Relaxed structures: P42/mnm MgF2(110) on P3121 BaZnO2(10-10)

2 cells of MgF2(110) on 1 of BaZnO2(10-10), with [001] along [1-210]; the film is strained by +3.3% and −3.1% in the plane and +0.5% along its normal. The learned potential PET-MAD placed the film on the substrate, for up to three pairs of terminations. DFT then relaxed up to 6 Å on each side of the interface, with the rest of the substrate held and the rest of the film rigid, and the same atoms of each slab alone.

The interface (12 Ba, 48 F, 24 Mg, 24 O and 12 Zn atoms), relaxed in r2SCAN+rVV10:
120
Lattice="5.8628 0 0 0 6.7012 0 0 0 53.76" pbc="T T F"
Ba 0.974 6.277 7.154
O 4.53 0.009 7.638
O 2.1 4.282 8.138
Zn 3.482 5.579 8.739
Ba 3.741 2.219 8.78
O 2.033 0.324 9.357
O 4.239 4.763 10.32
Ba 1.034 4.463 10.537
Zn 1.183 1.115 10.878
O 5.344 1.979 10.902
O 2.438 2.486 11.675
Zn 4.152 3.363 11.737
Ba 3.942 0.011 12.097
O 1.313 6.441 12.346
O 5.044 4.189 13.22
Ba 0.904 2.234 13.852
Zn 0.501 5.584 13.852
O 5.044 0.278 14.484
O 1.328 4.746 15.365
Ba 3.945 4.467 15.608
Zn 4.147 1.117 15.957
O 2.423 1.955 15.998
O 5.354 2.512 16.784
Zn 1.215 3.351 16.824
Ba 1.014 0 17.174
O 4.259 6.423 17.416
O 2.112 4.189 18.297
Ba 3.836 2.234 18.929
Zn 3.432 5.584 18.929
O 2.112 0.278 19.561
O 4.259 4.746 20.443
Ba 1.014 4.467 20.685
Zn 1.215 1.117 21.034
O 5.354 1.955 21.075
O 2.443 2.503 21.838
Zn 4.157 3.347 21.912
Ba 3.943 6.676 22.258
O 1.291 6.474 22.494
O 5.127 4.16 23.341
Ba 0.95 2.167 23.967
Zn 0.543 5.59 24.009
O 4.964 0.257 24.698
O 1.663 4.538 25.103
Ba 4.166 4.562 25.821
Zn 4.364 1.292 26.16
Zn 1.387 3.47 26.621
O 2.883 2.285 26.794
O 5.652 2.544 26.843
F 2.864 5.848 27.697
F 5.683 5.785 27.678
Mg 2.845 2.35 28.844
F 1.39 3.795 28.773
Mg 5.718 2.442 28.865
F 4.241 3.779 28.94
Mg 1.339 5.877 28.907
F 1.319 1.134 28.987
F 4.314 1.069 28.998
Mg 4.277 5.777 29.063
F 5.788 5.749 30.268
F 2.765 5.793 30.27
F 2.808 2.463 30.869
F 5.752 2.507 30.874
F 1.343 0.447 32.216
F 4.285 0.441 32.183
Mg 1.35 2.464 32.195
Mg 4.279 2.468 32.188
F 1.353 4.475 32.24
F 4.275 4.485 32.207
Mg 2.807 5.814 32.229
Mg 5.752 5.804 32.229
F 2.814 2.463 33.511
F 5.745 2.463 33.511
F 2.814 5.809 34.182
F 5.745 5.809 34.182
F 1.348 1.127 35.474
F 4.279 1.127 35.474
Mg 2.814 2.461 35.477
Mg 5.745 2.461 35.477
F 1.348 3.795 35.48
F 4.279 3.795 35.48
Mg 1.348 5.812 35.477
Mg 4.28 5.812 35.477
F 2.814 5.813 36.772
F 5.745 5.813 36.772
F 2.814 2.459 37.443
F 5.745 2.459 37.443
F 1.348 0.444 38.741
F 4.279 0.444 38.741
Mg 1.348 2.461 38.737
Mg 4.28 2.461 38.737
F 1.348 4.478 38.734
F 4.279 4.478 38.734
Mg 2.814 5.812 38.737
Mg 5.745 5.812 38.737
F 2.814 2.463 40.032
F 5.745 2.463 40.032
F 2.814 5.809 40.703
F 5.745 5.809 40.703
F 1.348 1.125 42.018
F 4.28 1.125 42.018
F 1.348 3.798 42.024
F 4.279 3.798 42.024
Mg 1.348 5.813 41.975
Mg 4.279 5.813 41.975
Mg 2.814 2.462 42.054
Mg 5.745 2.462 42.054
F 2.814 5.815 43.287
F 5.745 5.815 43.287
F 2.813 2.459 44.036
F 5.745 2.459 44.036
Mg 2.815 5.812 45.202
Mg 5.746 5.812 45.202
F 1.349 0.374 45.418
F 4.28 0.374 45.418
Mg 1.347 2.461 45.444
Mg 4.279 2.461 45.444
F 1.349 4.548 45.411
F 4.28 4.548 45.411
F 2.812 2.466 46.623
F 5.744 2.466 46.623

The strained slab of P42/mnm MgF2(110) alone (48 F and 24 Mg atoms), relaxed in r2SCAN+rVV10:
72
Lattice="5.8628 0 0 0 6.7012 0 0 0 33.6" pbc="T T F"
F 2.815 5.806 7.289
F 5.747 5.807 7.289
F 1.35 1.193 8.503
F 4.281 1.193 8.503
F 1.35 3.719 8.504
F 4.282 3.719 8.504
Mg 1.35 5.807 8.453
Mg 4.281 5.807 8.453
Mg 2.816 2.456 8.701
Mg 5.747 2.456 8.7
F 2.816 5.807 9.875
F 5.747 5.807 9.875
F 2.816 2.454 10.621
F 5.747 2.454 10.621
F 1.35 0.441 11.892
F 4.281 0.441 11.892
Mg 1.35 2.454 11.93
Mg 4.281 2.454 11.93
F 1.35 4.468 11.89
F 4.281 4.468 11.89
Mg 2.816 5.805 11.853
Mg 5.747 5.805 11.853
F 2.816 2.455 13.205
F 5.747 2.455 13.205
F 2.816 5.802 13.876
F 5.747 5.802 13.876
F 1.35 1.12 15.167
F 4.281 1.12 15.167
Mg 2.815 2.454 15.17
Mg 5.747 2.454 15.17
F 1.349 3.787 15.174
F 4.281 3.787 15.174
Mg 1.35 5.804 15.171
Mg 4.281 5.804 15.171
F 2.816 5.806 16.465
F 5.747 5.806 16.465
F 2.816 2.451 17.136
F 5.747 2.451 17.136
F 1.349 0.436 18.434
F 4.281 0.436 18.434
Mg 1.35 2.454 18.431
Mg 4.281 2.454 18.431
F 1.35 4.471 18.428
F 4.281 4.471 18.428
Mg 2.815 5.804 18.431
Mg 5.747 5.804 18.431
F 2.816 2.455 19.726
F 5.747 2.455 19.726
F 2.816 5.802 20.396
F 5.747 5.802 20.396
F 1.35 1.118 21.711
F 4.281 1.118 21.711
Mg 2.815 2.454 21.747
Mg 5.747 2.454 21.747
F 1.35 3.791 21.718
F 4.281 3.791 21.718
Mg 1.35 5.806 21.669
Mg 4.281 5.806 21.669
F 2.815 5.807 22.98
F 5.747 5.807 22.98
F 2.815 2.451 23.73
F 5.746 2.451 23.73
Mg 2.816 5.804 24.895
Mg 5.748 5.804 24.895
F 1.351 0.366 25.111
F 4.282 0.366 25.111
Mg 1.349 2.453 25.137
Mg 4.28 2.453 25.137
F 1.35 4.541 25.104
F 4.282 4.541 25.104
F 2.814 2.459 26.317
F 5.745 2.459 26.317

The interface (12 Ba, 48 F, 24 Mg, 24 O and 12 Zn atoms), relaxed in r2SCAN+rVV10:
120
Lattice="5.8628 0 0 0 6.7012 0 0 0 53.76" pbc="T T F"
Ba 0.861 4.152 7.106
O 4.23 4.737 7.145
O 5.412 1.936 7.805
Zn 1.092 1.004 8.075
Zn 4.059 3.288 8.379
O 2.418 2.29 8.563
Ba 3.96 6.571 8.773
O 1.3 6.035 8.885
O 4.948 4.135 10.02
Zn 0.445 5.524 10.574
Ba 0.842 2.341 10.712
O 5.129 0.277 11.266
O 1.328 4.746 12.12
Ba 3.945 4.467 12.362
Zn 4.147 1.117 12.711
O 2.423 1.955 12.752
O 5.354 2.512 13.538
Zn 1.215 3.351 13.579
Ba 1.014 0 13.928
O 4.259 6.423 14.17
O 2.112 4.189 15.051
Ba 3.836 2.234 15.684
Zn 3.432 5.584 15.684
O 2.112 0.278 16.316
O 4.259 4.746 17.197
Ba 1.014 4.467 17.439
Zn 1.215 1.117 17.788
O 5.354 1.955 17.829
O 2.423 2.512 18.615
Zn 4.147 3.351 18.656
Ba 3.945 0 19.005
O 1.328 6.423 19.247
O 5.044 4.189 20.129
Ba 0.904 2.234 20.761
Zn 0.501 5.584 20.761
O 5.062 0.274 21.429
O 1.307 4.767 22.286
Ba 3.971 4.493 22.559
Zn 4.163 1.129 22.885
O 2.422 1.892 22.892
O 5.415 2.5 23.695
Zn 1.259 3.343 23.706
Ba 0.982 0.021 24.087
O 4.324 6.491 24.416
O 2.519 4.143 24.891
Zn 3.196 5.644 25.766
Ba 3.871 2.233 25.864
O 2.349 0.305 26.692
F 2.435 3.667 27.721
F 5.244 3.696 27.654
Mg 2.333 0.302 28.643
F 0.835 1.626 28.847
F 3.89 1.626 28.81
Mg 0.9 3.671 28.872
F 0.843 5.702 28.924
F 3.866 5.728 28.935
Mg 3.841 3.715 29.023
Mg 5.3 0.313 29.147
F 2.34 3.66 30.276
F 5.328 3.658 30.274
F 2.361 0.355 30.886
F 5.293 0.361 31.018
Mg 2.358 3.69 32.248
F 3.829 5.021 32.232
Mg 0.922 0.344 32.257
Mg 3.802 0.344 32.256
F 0.9 2.358 32.273
F 3.828 2.364 32.252
Mg 5.301 3.688 32.257
F 0.899 5.027 32.255
F 2.362 0.341 33.562
F 5.294 0.341 33.562
F 2.363 3.688 34.233
F 5.294 3.688 34.233
Mg 2.362 0.34 35.528
Mg 5.293 0.34 35.528
F 0.896 1.673 35.531
F 3.828 1.673 35.531
Mg 0.897 3.69 35.528
Mg 3.828 3.69 35.528
F 0.897 5.707 35.525
F 3.828 5.707 35.525
F 2.362 3.692 36.823
F 5.294 3.692 36.823
F 2.363 0.337 37.493
F 5.294 0.337 37.493
Mg 0.897 0.34 38.788
Mg 3.828 0.34 38.788
F 0.897 2.357 38.785
F 3.828 2.357 38.785
Mg 2.362 3.69 38.788
Mg 5.293 3.69 38.788
F 0.896 5.024 38.791
F 3.828 5.024 38.791
F 2.362 0.341 40.083
F 5.294 0.341 40.083
F 2.363 3.688 40.754
F 5.294 3.688 40.754
Mg 0.897 3.692 42.026
Mg 3.828 3.692 42.026
Mg 2.362 0.34 42.105
Mg 5.294 0.34 42.105
F 0.897 1.677 42.075
F 3.828 1.677 42.075
F 0.897 5.705 42.069
F 3.828 5.705 42.069
F 2.362 3.693 43.337
F 5.294 3.693 43.337
F 2.362 0.337 44.087
F 5.293 0.337 44.087
Mg 2.363 3.691 45.252
Mg 5.295 3.691 45.252
Mg 0.896 0.339 45.495
Mg 3.827 0.339 45.495
F 0.897 2.427 45.461
F 3.829 2.427 45.461
F 0.898 4.953 45.468
F 3.829 4.953 45.468
F 2.361 0.345 46.674
F 5.292 0.345 46.674

The interface (12 Ba, 48 F, 24 Mg, 24 O and 12 Zn atoms), relaxed in r2SCAN+rVV10:
120
Lattice="5.8628 0 0 0 6.7012 0 0 0 53.76" pbc="T T F"
O 5.218 1.656 7.264
Zn 1.134 1.402 7.539
O 2.515 2.436 8.241
Zn 4.291 2.989 8.195
Ba 3.896 6.457 8.361
O 1.398 6.549 8.754
O 4.978 4.204 9.453
Zn 0.502 5.571 10.093
Ba 0.913 2.254 10.3
O 4.96 0.233 10.783
O 1.249 4.733 11.679
Ba 3.94 4.493 11.906
Zn 4.146 1.11 12.278
O 2.423 1.955 12.342
O 5.354 2.512 13.128
Zn 1.215 3.351 13.168
Ba 1.014 0 13.518
O 4.259 6.423 13.76
O 2.112 4.189 14.641
Ba 3.836 2.234 15.273
Zn 3.432 5.584 15.273
O 2.112 0.278 15.906
O 4.259 4.746 16.787
Ba 1.014 4.467 17.029
Zn 1.215 1.117 17.378
O 5.354 1.955 17.419
O 2.423 2.512 18.205
Zn 4.147 3.351 18.246
Ba 3.945 0 18.595
O 1.328 6.423 18.837
O 5.044 4.189 19.718
Ba 0.904 2.234 20.351
Zn 0.501 5.584 20.351
O 5.044 0.278 20.983
O 1.255 4.747 21.931
Ba 4.006 4.395 22.207
O 2.463 1.902 22.346
Zn 4.193 1.095 22.519
Zn 1.345 3.255 23.242
O 5.478 2.421 23.513
Ba 1.055 0.061 23.62
O 4.006 6.376 23.868
O 2.526 3.845 24.664
Zn 3.264 5.376 25.555
Ba 3.61 1.595 25.755
Ba 0.3 4.334 26.011
O 1.765 6.411 26.305
O 4.604 6.041 26.716
F 1.803 2.849 27.591
F 4.748 2.909 27.655
Mg 1.8 6.329 28.421
F 0.299 0.852 28.747
F 3.268 0.938 28.693
F 0.391 4.87 28.691
Mg 4.699 6.197 28.689
F 3.17 4.925 28.812
Mg 3.248 2.964 28.942
Mg 0.351 2.8 28.967
F 1.802 2.865 30.195
F 4.728 2.919 30.183
F 4.724 6.235 30.718
F 1.79 6.291 30.715
Mg 0.337 6.257 32.04
Mg 3.249 6.257 32.039
F 0.321 1.577 32.089
F 3.269 1.576 32.098
Mg 1.796 2.899 32.14
Mg 4.725 2.912 32.136
F 0.334 4.235 32.089
F 3.256 4.235 32.088
F 1.794 6.257 33.391
F 4.725 6.257 33.391
F 1.794 2.902 34.062
F 4.725 2.902 34.062
F 0.327 0.887 35.36
F 3.259 0.887 35.36
Mg 0.328 2.904 35.357
Mg 3.259 2.904 35.357
F 0.328 4.921 35.354
F 3.259 4.921 35.354
Mg 1.793 6.255 35.357
Mg 4.725 6.255 35.357
F 1.794 2.906 36.652
F 4.725 2.906 36.652
F 1.794 6.253 37.322
F 4.725 6.253 37.322
F 0.328 1.571 38.614
F 3.259 1.571 38.614
Mg 1.793 2.905 38.617
Mg 4.725 2.905 38.617
F 0.327 4.238 38.62
F 3.259 4.238 38.62
Mg 0.328 6.255 38.617
Mg 3.259 6.255 38.617
F 1.794 6.257 39.912
F 4.725 6.257 39.912
F 1.794 2.902 40.583
F 4.725 2.902 40.583
F 0.328 0.891 41.904
F 3.259 0.891 41.904
Mg 0.328 2.906 41.855
Mg 3.259 2.906 41.855
F 0.328 4.919 41.898
F 3.259 4.919 41.898
Mg 1.793 6.255 41.934
Mg 4.725 6.255 41.934
F 1.793 2.907 43.166
F 4.725 2.907 43.166
F 1.793 6.253 43.916
F 4.724 6.253 43.916
Mg 1.794 2.905 45.081
Mg 4.726 2.905 45.081
F 0.328 1.641 45.29
F 3.26 1.641 45.29
F 0.329 4.168 45.297
F 3.26 4.168 45.297
Mg 0.327 6.255 45.324
Mg 3.258 6.255 45.324
F 1.792 6.26 46.503
F 4.723 6.26 46.503
